Relaxed structures from a DFT study of C on Si's site at the Lomer edge dislocation in Si (Fd-3m)

They can include metastable forms and reference structures, such as a clean host or a free molecule. Learned potentials proposed many of the starting structures, and made any amorphous part.

The defect in the dipole's cell (CSi559, charge -1, net moment 1 μB), relaxed in r2SCAN:
560
Lattice="19.118 -19.3038 -1.9265 19.1181 19.3038 1.9234 0 0 15.3992" pbc="T T T"
Si 29.497 -4.422 -0.3
Si 27.441 -5.917 -0.089
Si 19.196 -17.252 -0.003
Si 17.37 -15.866 -0.01
Si 21.214 -15.864 -0.002
Si 15.891 -11.693 -0.004
Si 19.628 -11.744 -0.003
Si 23.476 -11.721 -0.002
Si 12.128 -11.568 -0.002
Si 10.197 -10.3 -0.001
Si 14.05 -10.302 -0.002
Si 17.78 -10.327 -0.002
Si 21.551 -10.344 -0.003
Si 25.456 -10.348 -0.005
Si 8.279 -6.476 0
Si 12.117 -6.476 0
Si 15.827 -6.314 0
Si 19.533 -6.195 -0.001
Si 23.413 -6.151 -0.006
Si 31.312 -6.033 -0.013
Si 10.198 -5.24 0
Si 6.498 -5.025 0
Si 13.899 -5.026 0
Si 17.576 -4.817 -0.002
Si 21.394 -4.801 -0.005
Si 33.377 -4.763 -0.004
Si 25.301 -4.712 -0.03
Si 9.001 -1.244 -0.001
Si 11.382 -1.244 0
Si 5.411 -0.764 0
Si 14.966 -0.763 0
Si 1.538 -0.711 -0.001
Si 18.83 -0.704 0.001
Si 22.692 -0.653 0.001
Si 35.896 -0.676 -0.007
Si 26.578 -0.515 -0.014
Si 29.337 -3.097 1.796
Si 18.85 -18.594 1.924
Si 17.572 -14.502 1.916
Si 21.398 -14.492 1.923
Si 19.525 -13.115 1.92
Si 23.399 -13.124 1.923
Si 15.819 -13.009 1.92
Si 10.199 -9.02 1.925
Si 14.051 -9.018 1.925
Si 17.784 -8.991 1.924
Si 21.558 -8.951 1.921
Si 25.482 -8.883 1.899
Si 29.321 -8.899 1.913
Si 8.268 -7.752 1.925
Si 12.129 -7.753 1.925
Si 15.894 -7.629 1.924
Si 19.627 -7.565 1.923
Si 23.476 -7.556 1.916
Si 27.418 -7.401 1.867
Si 10.195 -3.993 1.925
Si 6.585 -3.723 1.925
Si 13.804 -3.724 1.924
Si 17.386 -3.46 1.923
Si 21.213 -3.432 1.921
Si 25.168 -3.332 1.907
Si 33.469 -3.35 1.915
Si 8.506 -2.478 1.925
Si 11.883 -2.478 1.925
Si 4.989 -2.098 1.925
Si 15.398 -2.097 1.924
Si 19.193 -2.05 1.923
Si 23.052 -2.014 1.918
Si 35.571 -2.026 1.921
Si 27.056 -1.876 1.885
Si 31.565 -1.903 1.921
Si 7.938 1.9 1.925
Si 12.443 1.9 1.925
Si 3.938 2.025 1.924
Si 16.441 2.026 1.926
Si 20.295 2.06 1.927
Si 24.073 2.117 1.937
Si 34.495 2.06 1.898
Si 30.991 2.432 1.901
Si 27.612 2.469 1.916
Si 10.191 3.119 1.925
Si 6.044 3.35 1.924
Si 14.337 3.348 1.926
Si 18.282 3.441 1.926
Si 22.098 3.476 1.933
Si 25.692 3.719 1.925
Si 32.907 3.693 1.914
Si 29.314 3.967 1.913
Si 8.263 7.5 1.923
Si 12.132 7.493 1.925
Si 16.041 7.569 1.927
Si 19.881 7.564 1.926
Si 23.615 7.622 1.925
Si 27.384 7.738 1.923
Si 10.201 8.945 1.921
Si 14.067 8.934 1.926
Si 17.96 8.956 1.926
Si 21.727 8.983 1.925
Si 25.462 9.004 1.924
Si 23.691 12.99 1.924
Si 16.143 13.124 1.93
Si 19.992 13.105 1.925
Si 18.132 14.492 1.925
Si 21.94 14.485 1.924
Si 19.201 -17.249 3.849
Si 21.219 -15.861 3.85
Si 17.386 -15.85 3.848
Si 15.891 -11.697 3.849
Si 19.627 -11.747 3.848
Si 23.483 -11.71 3.841
Si 12.129 -11.573 3.849
Si 10.199 -10.302 3.85
Si 14.05 -10.305 3.849
Si 17.779 -10.329 3.849
Si 21.551 -10.343 3.846
Si 25.465 -10.33 3.834
Si 8.277 -6.476 3.85
Si 12.117 -6.476 3.849
Si 15.827 -6.314 3.849
Si 19.532 -6.195 3.847
Si 23.403 -6.156 3.844
Si 27.364 -6.012 3.832
Si 31.278 -6.027 3.836
Si 10.197 -5.24 3.849
Si 6.495 -5.025 3.85
Si 13.899 -5.026 3.849
Si 17.578 -4.817 3.848
Si 21.394 -4.804 3.846
Si 25.294 -4.725 3.838
Si 33.343 -4.739 3.844
Si 29.321 -4.552 3.786
Si 9.003 -1.243 3.849
Si 11.385 -1.245 3.85
Si 14.973 -0.764 3.849
Si 1.543 -0.709 3.85
Si 18.845 -0.708 3.849
Si 22.719 -0.667 3.847
Si 35.905 -0.671 3.846
Si 26.665 -0.552 3.835
Si 31.962 -0.554 3.845
Si 7.547 0.549 3.85
Si 12.838 0.548 3.849
Si 16.779 0.671 3.849
Si 20.654 0.712 3.848
Si 24.526 0.767 3.846
Si 34.091 0.756 3.845
Si 28.115 1.24 3.844
Si 30.497 1.231 3.847
Si 10.192 4.583 3.85
Si 6.172 4.75 3.849
Si 25.608 5.02 3.848
Si 33.011 5.001 3.84
Si 29.317 5.218 3.84
Si 12.154 6.046 3.85
Si 8.233 6.051 3.848
Si 23.681 6.309 3.85
Si 27.398 6.459 3.845
Si 31.234 6.458 3.845
Si 21.73 10.318 3.85
Si 25.464 10.287 3.85
Si 14.067 10.372 3.85
Si 23.621 11.677 3.849
Si 12.149 11.829 3.84
Si 22.122 15.843 3.849
Si 18.297 15.867 3.849
Si 20.312 17.25 3.849
Si 5.413 -0.763 3.85
Si 3.606 0.671 3.85
Si 14.214 4.747 3.851
Si 18.108 4.81 3.852
Si 21.919 4.825 3.856
Si 16.109 6.17 3.852
Si 19.971 6.201 3.853
Si 17.964 10.344 3.852
Si 16.051 11.729 3.853
Si 19.887 11.74 3.85
Si 18.85 -18.595 5.774
Si 17.573 -14.501 5.781
Si 21.403 -14.485 5.773
Si 19.527 -13.114 5.776
Si 23.407 -13.112 5.773
Si 15.82 -13.009 5.777
Si 10.198 -9.02 5.774
Si 14.051 -9.018 5.773
Si 17.783 -8.99 5.773
Si 21.555 -8.951 5.772
Si 25.461 -8.909 5.773
Si 29.314 -8.908 5.773
Si 8.267 -7.752 5.774
Si 12.128 -7.753 5.774
Si 15.894 -7.628 5.773
Si 19.626 -7.564 5.773
Si 23.472 -7.557 5.772
Si 27.386 -7.453 5.772
Si 10.195 -3.993 5.774
Si 6.586 -3.722 5.774
Si 13.806 -3.724 5.774
Si 17.388 -3.46 5.773
Si 21.215 -3.434 5.773
Si 25.166 -3.337 5.772
Si 33.467 -3.346 5.773
Si 29.319 -3.109 5.773
Si 8.507 -2.478 5.774
Si 11.884 -2.479 5.774
Si 4.989 -2.098 5.775
Si 15.4 -2.098 5.773
Si 19.196 -2.052 5.773
Si 23.056 -2.018 5.773
Si 35.572 -2.023 5.772
Si 27.059 -1.888 5.773
Si 31.571 -1.898 5.772
Si 7.939 1.901 5.775
Si 12.445 1.9 5.774
Si 3.941 2.026 5.775
Si 16.446 2.025 5.774
Si 20.306 2.054 5.773
Si 24.103 2.095 5.773
Si 34.52 2.089 5.772
Si 27.621 2.471 5.772
Si 30.997 2.464 5.773
Si 10.191 3.121 5.775
Si 14.339 3.348 5.775
Si 6.045 3.352 5.775
Si 18.289 3.437 5.774
Si 22.116 3.461 5.774
Si 25.7 3.718 5.773
Si 32.92 3.708 5.772
Si 29.313 3.983 5.773
Si 8.261 7.504 5.771
Si 12.128 7.499 5.772
Si 16.036 7.574 5.776
Si 19.877 7.568 5.775
Si 23.616 7.622 5.774
Si 27.389 7.732 5.773
Si 14.06 8.942 5.776
Si 10.194 8.952 5.768
Si 17.957 8.959 5.777
Si 21.727 8.983 5.774
Si 25.466 9.001 5.773
Si 23.686 12.991 5.773
Si 16.116 13.137 5.774
Si 19.981 13.108 5.774
Si 18.117 14.497 5.774
Si 21.933 14.486 5.774
Si 19.197 -17.25 7.699
Si 17.371 -15.866 7.706
Si 21.216 -15.861 7.696
Si 15.891 -11.693 7.701
Si 19.63 -11.743 7.7
Si 23.484 -11.71 7.704
Si 12.128 -11.568 7.7
Si 10.197 -10.3 7.699
Si 14.05 -10.302 7.699
Si 17.78 -10.327 7.7
Si 21.553 -10.341 7.7
Si 25.466 -10.33 7.711
Si 8.277 -6.476 7.699
Si 12.117 -6.476 7.698
Si 15.827 -6.314 7.698
Si 19.532 -6.195 7.698
Si 23.403 -6.156 7.701
Si 27.364 -6.012 7.713
Si 31.278 -6.027 7.709
Si 10.197 -5.24 7.699
Si 6.495 -5.025 7.699
Si 13.899 -5.026 7.699
Si 17.577 -4.818 7.698
Si 21.395 -4.803 7.7
Si 25.294 -4.725 7.707
Si 33.343 -4.739 7.701
Si 9.004 -1.243 7.699
Si 11.385 -1.245 7.699
Si 5.413 -0.764 7.7
Si 14.973 -0.764 7.698
Si 1.543 -0.709 7.7
Si 18.845 -0.708 7.698
Si 22.719 -0.667 7.7
Si 35.905 -0.672 7.698
Si 26.665 -0.552 7.711
Si 31.962 -0.554 7.7
Si 7.547 0.548 7.699
Si 12.838 0.548 7.699
Si 3.606 0.671 7.7
Si 16.78 0.671 7.698
Si 20.654 0.712 7.699
Si 24.526 0.767 7.701
Si 34.091 0.756 7.699
Si 28.115 1.24 7.7
Si 30.497 1.231 7.699
Si 10.191 4.586 7.699
Si 14.212 4.749 7.699
Si 6.173 4.753 7.699
Si 18.108 4.81 7.697
Si 21.92 4.824 7.691
Si 25.608 5.019 7.698
Si 33.012 5 7.705
Si 29.317 5.217 7.706
Si 8.232 6.055 7.699
Si 12.152 6.051 7.699
Si 16.109 6.169 7.698
Si 19.972 6.199 7.695
Si 23.681 6.308 7.697
Si 27.399 6.459 7.701
Si 31.234 6.457 7.7
Si 17.957 10.35 7.699
Si 21.727 10.32 7.698
Si 25.462 10.288 7.697
Si 14.056 10.381 7.699
Si 16.041 11.738 7.699
Si 19.883 11.741 7.698
Si 23.619 11.677 7.697
Si 12.13 11.841 7.699
Si 22.121 15.843 7.699
Si 18.296 15.867 7.699
Si 20.312 17.25 7.698
Si 29.321 -4.552 7.759
Si 18.844 -18.596 9.623
Si 17.572 -14.501 9.625
Si 21.397 -14.492 9.623
Si 19.525 -13.114 9.624
Si 23.399 -13.124 9.623
Si 15.817 -13.01 9.625
Si 10.198 -9.019 9.624
Si 14.051 -9.016 9.623
Si 17.784 -8.989 9.624
Si 21.559 -8.949 9.624
Si 25.482 -8.883 9.646
Si 29.321 -8.899 9.632
Si 8.267 -7.752 9.624
Si 12.128 -7.752 9.624
Si 15.894 -7.628 9.623
Si 19.628 -7.563 9.624
Si 23.476 -7.555 9.63
Si 10.195 -3.993 9.624
Si 6.585 -3.723 9.624
Si 13.804 -3.724 9.623
Si 17.386 -3.46 9.623
Si 21.213 -3.432 9.625
Si 25.168 -3.332 9.637
Si 33.469 -3.35 9.631
Si 8.506 -2.478 9.623
Si 11.883 -2.478 9.624
Si 4.989 -2.098 9.624
Si 15.398 -2.098 9.623
Si 19.193 -2.05 9.624
Si 23.053 -2.014 9.628
Si 35.571 -2.026 9.623
Si 31.565 -1.904 9.624
Si 7.938 1.901 9.623
Si 12.442 1.9 9.623
Si 3.938 2.026 9.625
Si 16.44 2.026 9.622
Si 20.296 2.059 9.62
Si 24.073 2.117 9.61
Si 34.495 2.06 9.646
Si 30.992 2.432 9.645
Si 27.612 2.469 9.629
Si 10.19 3.121 9.623
Si 14.336 3.349 9.623
Si 6.044 3.352 9.623
Si 18.282 3.44 9.622
Si 22.098 3.475 9.614
Si 25.692 3.719 9.621
Si 32.908 3.693 9.631
Si 29.314 3.967 9.632
Si 8.261 7.504 9.627
Si 12.128 7.499 9.626
Si 16.037 7.573 9.621
Si 19.88 7.563 9.621
Si 23.614 7.621 9.621
Si 27.384 7.738 9.623
Si 14.061 8.942 9.622
Si 10.194 8.952 9.63
Si 17.959 8.955 9.621
Si 21.726 8.983 9.621
Si 25.462 9.004 9.622
Si 23.686 12.991 9.622
Si 16.116 13.137 9.625
Si 19.981 13.108 9.623
Si 18.118 14.497 9.624
Si 21.934 14.486 9.623
Si 27.418 -7.401 9.677
Si 29.337 -3.097 9.75
Si 27.056 -1.877 9.66
Si 19.194 -17.253 11.548
Si 17.372 -15.863 11.548
Si 21.213 -15.865 11.547
Si 15.891 -11.692 11.548
Si 19.628 -11.744 11.548
Si 23.476 -11.72 11.547
Si 12.127 -11.567 11.549
Si 14.049 -10.302 11.548
Si 17.78 -10.327 11.548
Si 21.551 -10.344 11.548
Si 25.457 -10.348 11.55
Si 8.279 -6.476 11.549
Si 12.117 -6.476 11.548
Si 15.827 -6.313 11.548
Si 19.533 -6.194 11.547
Si 10.197 -5.24 11.549
Si 6.497 -5.025 11.549
Si 13.899 -5.026 11.548
Si 17.576 -4.816 11.548
Si 33.378 -4.764 11.549
Si 9.001 -1.244 11.548
Si 11.382 -1.244 11.549
Si 5.411 -0.764 11.549
Si 14.966 -0.763 11.547
Si 1.538 -0.711 11.55
Si 18.83 -0.704 11.546
Si 22.692 -0.653 11.545
Si 7.545 0.548 11.548
Si 12.834 0.549 11.548
Si 3.603 0.67 11.549
Si 16.77 0.673 11.547
Si 20.637 0.718 11.546
Si 24.484 0.799 11.531
Si 10.192 4.583 11.549
Si 14.213 4.746 11.548
Si 6.172 4.75 11.549
Si 18.107 4.81 11.546
Si 21.919 4.823 11.546
Si 25.603 5.021 11.546
Si 29.313 5.224 11.549
Si 12.154 6.046 11.548
Si 8.232 6.051 11.55
Si 16.108 6.17 11.546
Si 19.971 6.199 11.547
Si 23.678 6.31 11.546
Si 27.393 6.462 11.547
Si 31.232 6.46 11.548
Si 17.965 10.343 11.545
Si 21.73 10.317 11.547
Si 25.462 10.288 11.547
Si 14.067 10.371 11.548
Si 16.052 11.728 11.545
Si 19.887 11.739 11.547
Si 23.62 11.677 11.547
Si 22.122 15.843 11.548
Si 18.297 15.866 11.549
Si 20.312 17.249 11.547
Si 23.413 -6.15 11.551
Si 31.312 -6.033 11.558
Si 27.442 -5.917 11.634
Si 21.395 -4.801 11.551
Si 25.302 -4.711 11.576
Si 31.875 -0.668 11.617
Si 35.896 -0.675 11.55
Si 26.578 -0.515 11.559
Si 34.042 0.703 11.574
Si 28.086 1.232 11.556
Si 30.471 1.179 11.564
Si 33.008 5.001 11.552
Si 12.149 11.828 11.558
Si 29.498 -4.422 11.845
Si 18.843 -18.597 13.473
Si 17.571 -14.501 13.47
Si 21.397 -14.492 13.472
Si 19.525 -13.114 13.472
Si 23.399 -13.125 13.472
Si 15.817 -13.01 13.471
Si 10.198 -9.018 13.474
Si 14.051 -9.016 13.473
Si 17.784 -8.988 13.473
Si 21.556 -8.95 13.472
Si 25.462 -8.913 13.472
Si 29.328 -8.905 13.472
Si 8.267 -7.751 13.474
Si 12.128 -7.752 13.473
Si 15.894 -7.627 13.473
Si 19.627 -7.563 13.472
Si 23.474 -7.559 13.472
Si 27.389 -7.457 13.472
Si 10.191 -3.994 13.474
Si 6.586 -3.723 13.474
Si 13.796 -3.725 13.474
Si 17.366 -3.461 13.473
C 29.941 -3.497 13.472
Si 21.166 -3.43 13.473
Si 33.504 -3.375 13.472
Si 25.058 -3.295 13.472
Si 8.505 -2.477 13.473
Si 11.877 -2.479 13.474
Si 31.427 -2.218 13.472
Si 4.991 -2.098 13.474
Si 15.385 -2.097 13.473
Si 19.163 -2.048 13.473
Si 22.983 -2.007 13.473
Si 35.586 -2.034 13.471
Si 26.874 -1.83 13.472
Si 7.937 1.9 13.474
Si 12.442 1.9 13.473
Si 3.937 2.024 13.474
Si 16.439 2.026 13.473
Si 20.294 2.061 13.473
Si 24.077 2.112 13.473
Si 34.499 2.064 13.471
Si 30.978 2.437 13.473
Si 27.606 2.482 13.472
Si 10.19 3.119 13.473
Si 6.043 3.35 13.474
Si 14.336 3.348 13.473
Si 18.28 3.441 13.473
Si 22.1 3.471 13.473
Si 25.685 3.724 13.472
Si 32.903 3.689 13.472
Si 29.309 3.977 13.472
Si 8.263 7.5 13.475
Si 12.132 7.493 13.474
Si 16.041 7.569 13.472
Si 19.88 7.564 13.473
Si 23.614 7.621 13.472
Si 27.384 7.737 13.472
Si 10.201 8.945 13.477
Si 14.067 8.934 13.472
Si 17.96 8.956 13.473
Si 21.727 8.983 13.472
Si 25.461 9.004 13.473
Si 29.314 9.004 13.472
Si 23.69 12.99 13.472
Si 16.143 13.123 13.468
Si 19.992 13.105 13.472
Si 18.132 14.492 13.472
Si 21.94 14.485 13.473
Si 31.875 -0.668 15.327
Si 7.545 0.548 15.399
Si 12.834 0.549 15.399
Si 3.602 0.669 15.399
Si 16.771 0.673 15.399
Si 20.636 0.719 15.4
Si 34.042 0.703 15.369
Si 24.484 0.8 15.415
Si 28.086 1.233 15.388
Si 30.471 1.179 15.381
Si 10.192 4.582 15.399
Si 6.171 4.749 15.398
Si 14.214 4.746 15.399
Si 18.107 4.81 15.399
Si 21.919 4.823 15.4
Si 25.603 5.021 15.399
Si 33.008 5.001 15.392
Si 29.313 5.224 15.396
Si 8.233 6.049 15.399
Si 12.155 6.045 15.399
Si 16.109 6.169 15.399
Si 19.971 6.199 15.399
Si 23.678 6.31 15.399
Si 27.393 6.462 15.398
Si 31.232 6.46 15.396
Si 17.967 10.343 15.399
Si 21.731 10.317 15.398
Si 25.463 10.288 15.398
Si 14.076 10.361 15.399
Si 16.055 11.729 15.399
Si 19.889 11.739 15.398
Si 23.621 11.677 15.398
Si 12.169 11.819 15.399
Si 22.127 15.842 15.398
Si 18.308 15.86 15.398
Si 20.317 17.246 15.398
